Relaxed crystal structures

Ti7Nb9 (P-43m), relaxed in r2SCAN:
{"group": "P-43m", "cell": {"a": 6.577}, "sites": [["Nb", "1a", 0, 0, 0], ["Ti", "3c", 0, 0.5, 0.5], ["Ti", "4e", 0.2502, 0.2502, 0.2502], ["Nb", "1b", 0.5, 0.5, 0.5], ["Nb", "3d", 0.5, 0, 0], ["Nb", "4e", 0.7522, 0.7522, 0.7522]]}

TiNb6Be (Pm-3), relaxed in r2SCAN:
{"group": "Pm-3", "cell": {"a": 5.149}, "sites": [["Be", "1a", 0, 0, 0], ["Ti", "1b", 0.5, 0.5, 0.5], ["Nb", "6f", 0.2479, 0, 0.5]]}
